Relaxed surfaces of TiCuPd2In2 (P-3m1)

Miller indices refer to the conventional cell with roughly a = 4.5 Å, c = 5.5 Å. A slab's termination, or an adsorbate's site, needn't be the most stable one. Unless it was free, the lattice is the bulk crystal's, which may come from another functional.

A (11-20) slab (8 Cu, 16 In, 16 Pd and 8 Ti atoms), relaxed in RPBE with the first 24 atoms held:
48
Lattice="7.9732 0 0 -0.0104 11.3876 0 0 0 21.6053" pbc="T T F"
Ti 0 0 9.652
Pd 2.657 0.877 9.652
In 5.315 1.898 9.652
Cu -0.003 2.847 9.652
In 2.653 3.795 9.652
Pd 5.311 4.817 9.652
Ti -0.005 5.694 9.652
Pd 2.652 6.571 9.652
In 5.309 7.592 9.652
Cu -0.008 8.541 9.652
In 2.648 9.489 9.652
Pd 5.306 10.51 9.652
Ti 3.987 0 11.954
Pd 6.644 0.877 11.954
In 1.328 1.898 11.954
Cu 3.984 2.847 11.954
In 6.64 3.795 11.954
Pd 1.324 4.817 11.954
Ti 3.981 5.694 11.954
Pd 6.639 6.571 11.954
In 1.323 7.592 11.954
Cu 3.979 8.541 11.954
In 6.635 9.489 11.954
Pd 1.319 10.51 11.954
In 1.414 1.919 7.119
In 6.554 3.775 7.119
In 1.409 7.613 7.119
In 6.549 9.469 7.119
Cu 3.984 2.847 7.363
Cu 3.979 8.541 7.363
Ti 3.987 0 7.475
Pd 6.684 0.896 7.511
Pd 1.284 4.797 7.511
Ti 3.981 5.694 7.475
Pd 6.679 6.59 7.511
Pd 1.279 10.491 7.511
Ti 0 0 14.13
Pd 2.697 0.896 14.094
Pd 5.271 4.797 14.094
Ti -0.005 5.694 14.13
Pd 2.692 6.59 14.094
Pd 5.265 10.491 14.094
Cu -0.003 2.847 14.242
Cu -0.008 8.541 14.242
In 5.4 1.919 14.487
In 2.568 3.775 14.487
In 5.395 7.613 14.487
In 2.562 9.469 14.487

A (11-20) slab (8 Cu, 16 In, 16 Pd and 8 Ti atoms), relaxed in RPBE with the first 24 atoms held:
48
Lattice="7.9732 0 0 -0.0104 11.3876 0 0 0 21.6053" pbc="T T F"
In 1.414 1.919 5.869
In 6.554 3.775 5.869
In 1.409 7.613 5.869
In 6.549 9.469 5.869
Cu 3.984 2.847 6.113
Cu 3.979 8.541 6.113
Ti 3.987 0 6.225
Ti 3.981 5.694 6.225
Pd 6.684 0.896 6.261
Pd 1.284 4.797 6.261
Pd 6.679 6.59 6.261
Pd 1.279 10.491 6.261
Ti 0 0 8.402
Pd 2.657 0.877 8.402
In 5.315 1.898 8.402
Cu -0.003 2.847 8.402
In 2.653 3.795 8.402
Pd 5.311 4.817 8.402
Ti -0.005 5.694 8.402
Pd 2.652 6.571 8.402
In 5.309 7.592 8.402
Cu -0.008 8.541 8.402
In 2.648 9.489 8.402
Pd 5.306 10.51 8.402
Pd 6.652 0.824 10.7
In 1.334 1.975 10.676
In 6.634 3.719 10.676
Pd 1.316 4.87 10.7
Pd 6.646 6.517 10.7
In 1.329 7.668 10.676
In 6.629 9.413 10.676
Pd 1.311 10.564 10.7
Ti 3.987 0 10.801
Ti 3.981 5.694 10.801
Cu 3.984 2.847 10.951
Cu 3.979 8.541 10.951
Ti 0 0 12.882
Pd 2.643 0.96 12.87
Pd 5.325 4.734 12.87
Ti -0.005 5.694 12.882
Pd 2.638 6.653 12.87
Pd 5.319 10.428 12.87
Cu -0.003 2.847 13.019
Cu -0.008 8.541 13.019
In 5.421 1.858 13.275
In 2.547 3.836 13.275
In 5.416 7.552 13.275
In 2.542 9.529 13.275

A (11-20) slab with H added as an adsorbate (8 Cu, 1 H, 16 In, 16 Pd and 8 Ti atoms), relaxed in RPBE with the first 24 atoms held:
49
Lattice="7.9732 0 0 -0.0104 11.3876 0 0 0 21.6053" pbc="T T F"
In 1.414 1.919 5.869
In 6.554 3.775 5.869
In 1.409 7.613 5.869
In 6.549 9.469 5.869
Cu 3.984 2.847 6.113
Cu 3.979 8.541 6.113
Ti 3.987 0 6.225
Ti 3.981 5.694 6.225
Pd 6.684 0.896 6.261
Pd 1.284 4.797 6.261
Pd 6.679 6.59 6.261
Pd 1.279 10.491 6.261
Ti 0 0 8.402
Pd 2.657 0.877 8.402
In 5.315 1.898 8.402
Cu -0.003 2.847 8.402
In 2.653 3.795 8.402
Pd 5.311 4.817 8.402
Ti -0.005 5.694 8.402
Pd 2.652 6.571 8.402
In 5.309 7.592 8.402
Cu -0.008 8.541 8.402
In 2.648 9.489 8.402
Pd 5.306 10.51 8.402
Pd 6.654 0.832 10.67
In 1.328 2.02 10.705
In 6.668 3.716 10.678
Pd 1.34 4.883 10.677
Pd 6.637 6.521 10.701
In 1.338 7.684 10.679
In 6.648 9.423 10.656
Pd 1.322 10.601 10.697
Ti 3.99 5.674 10.819
Ti 3.983 11.377 10.802
Cu 4.008 8.524 10.932
Cu 4.036 2.833 10.987
Ti 7.948 0.095 12.875
Pd 2.642 0.986 12.854
Pd 5.363 4.74 12.853
Ti 0.066 5.736 12.875
Pd 2.683 6.688 12.871
Pd 5.34 10.373 12.862
Cu 7.963 8.598 12.996
In 2.572 3.85 13.248
In 5.413 1.773 13.257
In 5.447 7.549 13.282
In 2.546 9.554 13.255
Cu 7.897 2.888 13.352
H 7.211 4.397 13.907

A (11-20) slab with H added as an adsorbate (8 Cu, 1 H, 16 In, 16 Pd and 8 Ti atoms), relaxed in RPBE with the first 24 atoms held:
49
Lattice="7.9732 0 0 -0.0104 11.3876 0 0 0 21.6053" pbc="T T F"
In 1.414 1.919 5.869
In 6.554 3.775 5.869
In 1.409 7.613 5.869
In 6.549 9.469 5.869
Cu 3.984 2.847 6.113
Cu 3.979 8.541 6.113
Ti 3.987 0 6.225
Ti 3.981 5.694 6.225
Pd 6.684 0.896 6.261
Pd 1.284 4.797 6.261
Pd 6.679 6.59 6.261
Pd 1.279 10.491 6.261
Ti 0 0 8.402
Pd 2.657 0.877 8.402
In 5.315 1.898 8.402
Cu -0.003 2.847 8.402
In 2.653 3.795 8.402
Pd 5.311 4.817 8.402
Ti -0.005 5.694 8.402
Pd 2.652 6.571 8.402
In 5.309 7.592 8.402
Cu -0.008 8.541 8.402
In 2.648 9.489 8.402
Pd 5.306 10.51 8.402
Pd 6.614 0.849 10.686
In 1.305 1.948 10.698
In 6.625 3.727 10.665
Pd 1.318 4.862 10.685
Pd 6.645 6.525 10.685
In 1.338 7.661 10.665
In 6.658 9.439 10.698
Pd 1.348 10.539 10.686
Ti 3.987 0 10.79
Ti 3.981 5.694 10.79
Cu 3.966 2.848 10.911
Cu 3.997 8.54 10.911
Pd 2.679 0.923 12.851
Pd 5.315 4.739 12.859
Ti -0.005 5.694 12.87
Pd 2.648 6.649 12.859
Pd 5.283 10.465 12.851
Ti 0 0 13.022
Cu 7.928 2.909 12.997
Cu 0.035 8.479 12.997
In 5.404 1.888 13.29
In 2.536 3.83 13.252
In 5.427 7.557 13.252
In 2.559 9.499 13.29
H 0 0 14.756
